Relaxed point defects in Si3Co2Fe (Cmmm)

Each is one defect in a periodic cell, named by the atoms that it adds and removes. Nearby atoms may have rearranged, and its site needn't be the most stable one. Unless it was free, the lattice is the bulk crystal's, which may come from another functional.

One interstitial H atom (Co14Fe7HSi21, net moment 15.8 μB), relaxed in r2SCAN with the lattice free:
43
Lattice="-7.7864 -0.0084 2.7553 -17.5218 -5.8787 11.0318 -17.5091 5.8425 11.0335" pbc="T T T"
Fe -9.724 0 4.116
Si -11.652 -0.059 5.435
Si -9.744 -1.931 5.506
Si -9.72 1.921 5.507
Co -11.701 -1.976 6.89
Fe -13.721 -0.06 6.887
H -12.459 0.812 6.896
Co -11.612 2.091 6.888
Si -13.64 -1.952 8.279
Si -15.602 -0.009 8.282
Si -13.662 1.939 8.297
Co -17.542 -3.874 9.63
Co -15.59 -1.98 9.643
Co -17.499 3.886 9.637
Fe -17.564 0 9.652
Co -15.585 1.973 9.661
Si -19.477 -3.944 11.024
Si -17.523 -1.939 11.028
Si -19.457 3.941 11.032
Si -19.432 -0.074 11.112
Co -21.422 -3.889 12.429
Fe -21.409 -0.009 12.382
Co -21.412 3.849 12.402
Si -23.401 -3.924 13.746
Si -23.365 -0.018 13.782
Si -25.299 1.911 13.798
Si -23.368 3.905 13.781
Co -27.258 1.956 15.142
Co -25.301 -3.896 15.158
Co -27.251 -2.027 15.173
Fe -25.283 -0.027 15.185
Co -25.319 3.841 15.172
Si -29.203 -1.922 16.526
Si -27.249 -0.015 16.549
Si -29.203 1.903 16.539
Co -31.142 -2.027 17.919
Fe -29.202 -0.014 17.912
Co -31.141 1.96 17.925
Si -33.089 -1.956 19.305
Si -31.136 -0.024 19.299
Si -33.091 1.899 19.299
Fe -33.075 -0.013 20.701
Si -35.05 -0.031 22.038
